Relaxed point defects in PdSiO3 (Pmma)

Each is one defect in a periodic cell, named by the atoms that it adds and removes. Nearby atoms may have rearranged, and its site needn't be the most stable one. Unless it was free, the lattice is the bulk crystal's, which may come from another functional.

Si in place of one O atom (O47Pd16Si17, charge -2), loosely relaxed in r2SCAN+rVV10:
80
Lattice="-7.0848 5.8406 -5.6854 -7.0848 5.8406 5.6854 7.0848 5.8406 -5.6854" pbc="T T T"
O 0.444 10.189 -9.845
Pd -3.371 11.663 -8.561
Pd -3.552 8.749 -8.514
Pd 0.041 8.757 -8.45
O -2.913 10.198 -7.282
O -2.84 13.132 -7.311
O -0.184 10.053 -6.914
Si -1.813 7.291 -6.234
Si -1.646 10.179 -6.229
Si 5.282 7.291 -6.111
O -5.227 8.856 -6.002
O -5.35 11.707 -5.885
O -5.347 14.553 -5.886
O 1.855 8.736 -5.813
O -1.759 11.655 -5.498
O -1.835 5.853 -5.447
O -1.835 8.728 -5.447
Si -5.28 7.291 -5.325
Si 1.888 7.29 -5.06
Si -5.326 10.24 -5.126
Si 1.737 10.2 -5.08
Si -5.373 13.131 -5.068
Si -5.321 16.021 -5.128
O -3.914 7.291 -4.381
Si -7.305 7.294 -4.329
O 0.362 4.384 -4.186
O 3.271 7.291 -4.181
O -6.649 10.232 -4.162
O 0.351 10.198 -4.192
O -3.944 10.272 -4.242
O -6.742 13.131 -4.156
O -4.002 13.13 -4.162
O 3.081 4.366 -4.114
O 0.533 7.29 -4.133
Pd -3.594 5.846 -3.012
Pd -3.597 8.734 -3.01
Pd 0.017 5.837 -2.856
Pd 0.013 8.745 -2.857
Pd -10.463 8.759 -2.874
Pd -0.131 11.673 -2.878
Pd -6.936 5.83 -2.758
Pd -6.943 8.752 -2.76
Pd -7.051 11.664 -2.768
Pd -3.586 11.681 -2.836
Pd -3.582 14.581 -2.838
O -3.149 7.29 -1.684
O -0.507 4.401 -1.57
O -3.262 4.468 -1.635
O -3.27 10.113 -1.631
O -10.012 10.224 -1.59
O -0.514 10.181 -1.575
O -0.406 7.291 -1.531
O -10.24 13.131 -1.501
O -7.518 13.131 -1.456
O -3.178 13.132 -1.477
O -7.211 7.291 -1.235
O -7.279 10.368 -1.235
Si -1.909 4.452 -0.72
Si -1.833 7.29 -0.717
Si -1.914 10.129 -0.721
Si -8.676 7.291 -0.55
Si -8.738 10.243 -0.545
O -12.312 11.565 -0.318
O -5.285 5.821 -0.127
O -5.285 8.76 -0.127
O -5.229 11.684 -0.128
O -2.03 11.515 0.049
O -2.028 3.066 0.05
O -1.878 5.875 0.089
O -1.879 8.706 0.088
O -8.844 8.767 0.188
Si -5.447 7.291 0.585
Si -5.339 10.221 0.608
O -11.022 10.149 1.44
O -6.847 7.292 1.459
O -4.017 4.373 1.576
O -4.163 7.291 1.629
Pd -7.211 8.75 2.809
Pd -3.561 5.831 2.859
O -7.614 7.29 4.12

Si in place of one O atom (O47Pd16Si17, charge -4), loosely relaxed in r2SCAN+rVV10:
80
Lattice="-7.0848 5.8406 -5.6854 -7.0848 5.8406 5.6854 7.0848 5.8406 -5.6854" pbc="T T T"
O 0.434 10.191 -9.764
Pd -3.576 11.67 -8.445
O -0.565 10.067 -7.151
O -3.255 10.225 -7.095
O -3.257 13.122 -7.094
Si -1.906 7.274 -6.247
Si -1.87 10.177 -6.221
Si -1.877 13.153 -6.216
O -5.314 8.82 -5.963
O 1.774 8.57 -5.881
O -5.314 11.707 -5.861
O -5.316 14.624 -5.836
O -1.85 5.821 -5.464
O 5.388 5.821 -5.464
O -1.797 11.667 -5.487
O -1.901 8.713 -5.448
Si -5.328 7.359 -5.158
Si 1.77 10.076 -5.228
Si -5.319 10.234 -5.132
Si -5.316 13.159 -5.09
Si 1.771 7.214 -5.032
Si -5.31 16.057 -5.005
O -6.73 7.429 -4.355
O -3.943 7.428 -4.324
O 0.424 10.209 -4.27
O -6.675 10.241 -4.203
O -3.97 10.24 -4.192
O -6.685 13.138 -4.191
O -3.949 13.138 -4.191
O -3.959 4.346 -4.095
O 0.397 4.436 -4.15
O 3.14 4.434 -4.148
O 0.401 7.231 -4.146
O 3.139 7.229 -4.142
Pd -7.159 8.768 -2.899
Pd -3.487 8.771 -2.887
Pd 3.479 2.909 -2.83
Pd 0.032 5.833 -2.76
Pd 0.055 8.761 -2.835
Pd 3.487 8.761 -2.834
Pd -7.131 11.682 -2.84
Pd -3.502 11.685 -2.837
Pd -7.17 14.553 -2.825
Pd -6.972 5.97 -2.729
Pd -3.631 5.965 -2.736
O -2.971 4.242 -1.484
O -7.587 10.209 -1.506
O -3.039 10.211 -1.505
O -10.294 10.261 -1.505
O -0.333 10.263 -1.506
O -10.342 13.08 -1.491
O -7.643 13.112 -1.49
O -2.982 13.113 -1.49
O -0.283 4.388 -1.408
O -0.277 7.284 -1.404
O -7.638 7.441 -1.445
O -2.98 7.445 -1.446
Si -5.309 5.821 -1.193
Si -1.636 1.436 -0.558
Si -8.94 10.222 -0.586
Si -1.686 10.225 -0.586
Si -1.671 4.345 -0.54
Si -1.658 7.318 -0.529
O -5.315 8.923 -0.192
O -5.314 11.671 -0.204
O -12.4 11.663 -0.11
O -1.659 2.881 0.231
O -1.748 5.832 0.198
O -8.987 8.789 0.226
O -1.635 8.793 0.229
Si -5.314 7.417 0.46
Si -5.316 10.285 0.65
O -3.971 4.368 1.42
O -6.659 7.295 1.423
O -3.975 7.296 1.432
Pd -7.013 5.829 2.786
Pd -3.616 5.826 2.788
Pd -10.537 8.71 2.855
Pd -7.024 8.748 2.853
O -7.369 7.24 4.198

Si in place of one O atom (O47Pd16Si17, charge +3, atomic moments summing to 0.9 μB), loosely relaxed in r2SCAN+rVV10:
80
Lattice="-7.0848 5.8406 -5.6854 -7.0848 5.8406 5.6854 7.0848 5.8406 -5.6854" pbc="T T T"
O 0.465 10.358 -9.801
Pd -3.361 11.683 -8.499
O -2.233 13.143 -7.451
O -2.998 10.199 -7.231
O -0.281 10.172 -7.173
O -3.369 7.3 -6.883
Si 5.143 7.299 -6.44
Si -1.649 10.197 -6.281
Si -1.744 7.302 -6.231
O -5.348 8.734 -5.929
O -5.388 11.651 -5.868
O -5.381 14.621 -5.874
O 1.847 8.741 -5.782
Si -4.631 7.297 -5.7
O 5.218 5.863 -5.627
O -1.715 5.855 -5.495
O -1.716 8.749 -5.497
O -1.687 11.634 -5.5
Si -5.328 10.181 -5.119
Si -5.447 13.138 -5.129
Si 1.82 7.302 -5.017
Si 1.776 10.183 -5.02
O -3.913 4.403 -4.279
O -3.89 7.299 -4.266
O -3.913 10.192 -4.275
O -6.851 13.139 -4.271
O 0.363 4.401 -4.19
O 0.363 10.202 -4.191
O -4.075 13.137 -4.219
O 0.443 7.301 -4.13
O 3.192 7.302 -4.071
O -6.618 10.07 -4.101
O 3.096 4.405 -4.016
Si -8.371 7.292 -3.23
Pd -3.539 5.84 -2.928
Pd -3.539 8.755 -2.926
Pd -7.133 11.643 -2.928
Pd -3.637 11.673 -2.928
Pd -0.161 11.681 -2.936
Pd -7.134 14.639 -2.932
Pd -3.637 14.604 -2.93
Pd 3.38 2.9 -2.752
Pd -0.002 5.839 -2.83
Pd -10.442 8.762 -2.815
Pd -0.003 8.762 -2.831
Pd -6.597 5.952 -2.628
Pd -6.606 8.661 -2.615
O -7.747 13.141 -1.737
O -3.177 4.38 -1.619
O -3.126 7.297 -1.606
O -3.175 10.216 -1.618
O -3.346 13.139 -1.583
O -0.418 4.348 -1.548
O -0.37 7.3 -1.499
O -10.078 10.246 -1.548
O -7.362 10.272 -1.478
O -0.417 10.252 -1.549
O -6.803 7.312 -1.086
Si -1.825 4.377 -0.686
Si -1.822 10.22 -0.685
Si -1.778 7.299 -0.645
Si -8.735 10.246 -0.59
Si -8.254 7.303 -0.151
O -12.432 11.701 -0.246
O -5.183 5.775 -0.095
O -5.178 8.831 -0.092
O -5.237 11.702 -0.095
O -1.866 2.895 0.059
O -1.835 5.823 0.1
O -1.835 8.774 0.1
O -8.776 8.809 0.189
Si -5.482 7.303 0.458
Si -12.413 10.251 0.561
Si -5.308 10.261 0.668
O -7.03 7.302 1.242
O -3.99 4.358 1.668
O -4.42 7.301 1.766
Pd -7.246 8.761 2.751
Pd -3.704 5.862 2.932
O -7.678 7.3 4.003

Si in place of one O atom (O47Pd16Si17, charge +1, atomic moments summing to 1.1 μB), loosely relaxed in r2SCAN+rVV10:
80
Lattice="-7.0848 5.8406 -5.6854 -7.0848 5.8406 5.6854 7.0848 5.8406 -5.6854" pbc="T T T"
O 0.435 10.294 -9.861
Pd -3.317 11.689 -8.487
O -2.144 13.141 -7.484
O -0.285 10.147 -7.162
O -3.002 10.184 -7.22
O -3.383 7.3 -6.889
Si 5.124 7.3 -6.402
Si -1.64 10.191 -6.286
Si -1.763 7.3 -6.22
O -5.351 8.742 -5.932
O -5.342 11.672 -5.913
O -5.341 14.609 -5.913
O 1.844 8.737 -5.767
Si -4.641 7.3 -5.701
O 5.173 5.835 -5.646
O -1.733 5.856 -5.481
O -1.734 8.744 -5.482
O -1.708 11.628 -5.493
Si -5.442 13.141 -5.152
Si -5.344 10.208 -5.135
Si -5.345 16.073 -5.136
Si 1.848 7.3 -4.995
Si 1.766 10.179 -5.001
O -3.828 7.3 -4.311
O -3.928 10.207 -4.287
O -6.85 13.141 -4.303
O 0.344 4.399 -4.182
O -6.648 10.147 -4.174
O 0.343 10.202 -4.183
O -4.091 13.14 -4.209
O 0.461 7.3 -4.117
O 3.221 7.3 -4.078
O 3.062 4.423 -3.98
Si -8.162 7.301 -3.316
Pd -3.517 5.842 -2.961
Pd -3.515 8.757 -2.962
Pd -7.149 11.647 -2.937
Pd -3.649 11.673 -2.927
Pd -0.178 11.677 -2.909
Pd -7.15 14.635 -2.938
Pd -3.65 14.607 -2.927
Pd 3.356 2.896 -2.75
Pd -0.002 5.842 -2.825
Pd -10.401 8.752 -2.802
Pd -0.003 8.758 -2.825
Pd -6.46 5.979 -2.646
Pd -6.461 8.621 -2.644
O -7.77 13.141 -1.727
O -3.183 4.397 -1.636
O -3.097 7.3 -1.647
O -3.18 10.202 -1.638
O -3.351 13.14 -1.578
O -0.427 4.368 -1.534
O -0.362 7.3 -1.482
O -0.425 10.232 -1.533
O -10.084 10.257 -1.536
O -7.368 10.296 -1.475
O -6.778 7.299 -0.93
Si -1.842 4.392 -0.692
Si -1.784 7.3 -0.651
Si -1.841 10.207 -0.691
Si -8.724 10.25 -0.6
Si -8.287 7.3 -0.204
O -12.437 11.7 -0.246
O -5.158 5.764 -0.056
O -5.158 8.836 -0.054
O -5.24 11.703 -0.08
O -1.911 2.923 0.039
O -1.866 5.834 0.099
O -1.866 8.765 0.099
O -8.793 8.813 0.191
Si -5.57 7.3 0.442
Si -5.319 10.262 0.686
O -7.075 7.3 1.33
O -11.014 10.233 1.399
O -4.023 4.337 1.704
O -4.475 7.3 1.775
Pd -7.263 8.764 2.777
Pd -3.727 5.864 2.934
O -7.692 7.3 4.043

Si in place of one O atom (O47Pd16Si17, charge -1, atomic moments summing to 1 μB), loosely relaxed in r2SCAN+rVV10:
80
Lattice="-7.0848 5.8406 -5.6854 -7.0848 5.8406 5.6854 7.0848 5.8406 -5.6854" pbc="T T T"
O 0.523 10.284 -9.796
Pd -3.394 11.672 -8.559
Pd 0.01 8.776 -8.522
O -2.803 13.131 -7.324
O -3.015 10.214 -7.247
O -0.286 10.114 -7.069
Si -1.815 7.29 -6.283
Si -1.695 10.186 -6.265
Si 5.229 7.291 -6.129
O -5.211 8.844 -6.005
O -5.344 11.695 -5.873
O -5.343 14.567 -5.873
O 1.804 8.748 -5.812
O -1.792 5.853 -5.496
O -1.792 8.727 -5.496
O -1.751 11.646 -5.499
Si -5.234 7.292 -5.339
Si 1.862 7.29 -5.066
Si -5.276 10.228 -5.125
Si 1.744 10.2 -5.05
Si -5.358 13.131 -5.076
Si -7.303 7.292 -4.355
O -3.881 7.291 -4.375
O -3.876 10.262 -4.265
O 0.358 4.373 -4.172
O 3.267 7.291 -4.208
O 0.354 10.208 -4.175
O -6.73 13.131 -4.181
O -3.98 13.131 -4.177
O 3.087 4.374 -4.107
O 0.517 7.291 -4.124
O -6.562 10.137 -4.111
Pd -3.561 5.844 -3.007
Pd -3.561 8.737 -3.007
Pd 0.001 5.835 -2.851
Pd -10.483 8.75 -2.872
Pd -0.001 8.747 -2.852
Pd -0.135 11.672 -2.859
Pd 3.498 2.909 -2.814
Pd -7.076 11.645 -2.837
Pd -3.583 11.679 -2.847
Pd -3.581 14.583 -2.848
Pd -6.778 5.945 -2.644
Pd -6.775 8.634 -2.641
O -3.166 7.29 -1.665
O -0.512 4.399 -1.561
O -3.267 4.458 -1.627
O -3.27 10.123 -1.626
O -10.106 10.207 -1.559
O -0.515 10.184 -1.563
O -7.573 13.131 -1.572
O -0.421 7.29 -1.53
O -10.293 13.131 -1.479
O -3.231 13.132 -1.469
O -7.378 10.306 -1.388
O -7.174 7.289 -1.143
Si -1.913 4.448 -0.712
Si -1.839 7.29 -0.701
Si -1.915 10.134 -0.712
Si -8.784 10.235 -0.58
Si -8.692 7.29 -0.514
O -12.298 11.579 -0.319
O -5.297 5.815 -0.114
O -5.298 8.767 -0.114
O -5.281 11.674 -0.127
O -2.02 3.057 0.067
O -1.88 5.87 0.099
O -1.882 8.712 0.098
O -2.019 11.525 0.066
O -8.836 8.775 0.186
Si -5.451 7.291 0.602
Si -12.361 10.194 0.559
Si -5.338 10.222 0.637
O -10.96 10.16 1.419
O -6.845 7.292 1.489
O -4.004 4.366 1.581
O -4.148 7.291 1.621
Pd -7.22 8.751 2.827
Pd -3.589 5.831 2.871
O -7.654 7.29 4.134

Si in place of one Pd atom (O48Pd15Si17, charge +2), loosely relaxed in r2SCAN+rVV10:
80
Lattice="-7.0848 5.8406 -5.6854 -7.0848 5.8406 5.6854 7.0848 5.8406 -5.6854" pbc="T T T"
O 0.588 10.462 -9.559
Pd 0.003 8.817 -8.529
O -0.569 10.462 -7.488
O -3.242 10.233 -7.207
O -3.241 13.132 -7.208
Si -1.798 7.31 -6.346
Si -1.862 10.26 -6.344
Si -1.86 13.105 -6.344
O 1.724 8.776 -5.86
O -5.336 11.681 -5.773
O -5.392 8.713 -5.725
O -5.393 14.65 -5.725
O -1.748 5.842 -5.603
O -1.69 8.81 -5.65
O -1.771 11.683 -5.558
O 5.36 5.841 -5.491
Si 1.724 7.306 -5.1
Si 1.756 10.225 -5.074
Si -5.214 7.263 -5.031
Si -5.288 10.213 -5.03
Si -5.289 13.149 -5.03
O -3.83 4.391 -4.173
O 0.363 4.377 -4.177
O 3.104 4.374 -4.19
O -3.828 7.29 -4.175
O 0.363 7.306 -4.177
O 3.104 7.31 -4.19
O -3.871 10.205 -4.194
O 0.383 10.23 -4.176
O -3.872 13.157 -4.194
O -6.628 10.194 -4.083
O -6.63 13.168 -4.083
O -6.494 7.06 -3.873
Pd 3.451 5.842 -2.873
Pd 3.476 8.766 -2.855
Pd -3.502 11.682 -2.857
Pd -3.476 2.917 -2.835
Si -7.067 5.841 -2.833
Pd -3.447 5.841 -2.82
Pd -0.004 5.841 -2.842
Pd -7.081 8.706 -2.843
Pd -3.475 8.763 -2.835
Pd -0.004 8.767 -2.842
Pd -7.086 11.682 -2.847
Pd -0.006 11.682 -2.842
O -7.653 7.062 -1.803
O -7.543 10.196 -1.609
O -7.544 13.168 -1.61
O -3.112 4.374 -1.499
O -0.371 4.376 -1.508
O -3.111 7.308 -1.499
O -0.371 7.306 -1.508
O -10.298 10.206 -1.495
O -3.144 10.235 -1.508
O -0.392 10.228 -1.509
O -3.144 13.128 -1.507
O -10.299 13.159 -1.495
Si -8.882 10.215 -0.66
Si -1.767 1.457 -0.612
Si -1.733 4.377 -0.586
Si -1.732 7.305 -0.586
Si -1.767 10.225 -0.612
O -5.371 5.842 -0.198
O -5.36 8.747 -0.174
O -5.361 11.682 -0.17
O -12.396 11.681 -0.131
O -8.774 8.714 0.035
O -1.736 2.907 0.173
O -1.734 5.841 0.17
O -1.736 8.776 0.173
Si -5.329 7.298 0.612
Si -5.361 10.218 0.585
Si -12.3 10.259 0.655
O -3.951 4.397 1.505
O -6.703 7.294 1.509
O -3.952 7.287 1.506
Pd -7.09 8.756 2.842
Pd -3.61 8.759 2.83
Pd -3.589 5.842 2.855
O -7.478 7.295 4.176

Si in place of one Pd atom (O48Pd15Si17, charge +1, atomic moments summing to 1 μB), loosely relaxed in r2SCAN+rVV10:
80
Lattice="-7.0848 5.8406 -5.6854 -7.0848 5.8406 5.6854 7.0848 5.8406 -5.6854" pbc="T T T"
O 0.555 10.474 -9.58
O -0.555 10.474 -7.477
O -3.219 10.228 -7.222
O -3.216 13.136 -7.223
Si -1.833 10.263 -6.359
Si -1.832 13.101 -6.359
Si -1.768 7.293 -6.317
Si 5.307 7.297 -6.3
O 1.739 8.778 -5.854
O -5.268 11.682 -5.842
O -5.394 8.709 -5.73
O -5.394 14.654 -5.73
O -1.692 8.814 -5.643
O -1.818 5.842 -5.531
O 5.353 5.841 -5.497
O -1.799 11.682 -5.546
Si 1.732 7.306 -5.103
Si -5.32 10.23 -5.057
Si -5.32 13.133 -5.056
Si -5.251 7.26 -5.014
O -3.867 4.387 -4.152
O 0.372 4.376 -4.174
O 3.107 4.372 -4.188
O -3.864 7.295 -4.152
O 0.373 7.307 -4.174
O 3.108 7.311 -4.189
O -3.926 10.207 -4.176
O 0.401 10.23 -4.173
O -6.689 10.265 -4.179
O -6.688 13.1 -4.178
O -3.926 13.156 -4.175
O -6.527 7.048 -3.894
Pd 3.462 5.842 -2.872
Pd 3.513 8.77 -2.861
Pd -3.545 11.68 -2.852
Pd -3.515 2.914 -2.826
Si -7.083 5.841 -2.842
Pd -3.461 5.84 -2.816
Pd 0.001 5.842 -2.843
Pd -7.085 8.765 -2.844
Pd -3.512 8.771 -2.827
Pd 0.002 8.768 -2.843
Pd -10.63 11.683 -2.834
Pd -7.089 11.682 -2.846
Pd -7.086 14.599 -2.844
O -7.638 7.049 -1.791
O -3.108 4.372 -1.5
O -0.373 4.376 -1.513
O -3.107 7.31 -1.501
O -0.371 7.307 -1.512
O -10.249 10.207 -1.51
O -3.157 10.239 -1.498
O -0.405 10.23 -1.516
O -7.487 10.265 -1.512
O -7.486 13.099 -1.512
O -3.158 13.124 -1.499
O -10.249 13.157 -1.51
Si -1.732 4.377 -0.584
Si -1.731 7.306 -0.585
Si -8.853 10.231 -0.632
Si -1.777 10.226 -0.614
O -5.356 5.841 -0.191
O -5.345 8.745 -0.168
O -5.339 11.682 -0.164
O -12.372 11.681 -0.141
O -8.777 8.71 0.042
O -1.742 2.905 0.166
O -1.747 5.841 0.161
O -1.741 8.778 0.166
Si -5.311 4.385 0.613
Si -5.311 7.297 0.612
Si -5.354 10.217 0.583
Si -12.337 10.263 0.671
O -3.932 4.4 1.499
O -6.685 7.293 1.512
O -3.933 7.284 1.498
Pd -7.086 5.841 2.841
Pd -7.086 8.755 2.841
Pd -3.572 8.752 2.825
O -7.491 7.293 4.169
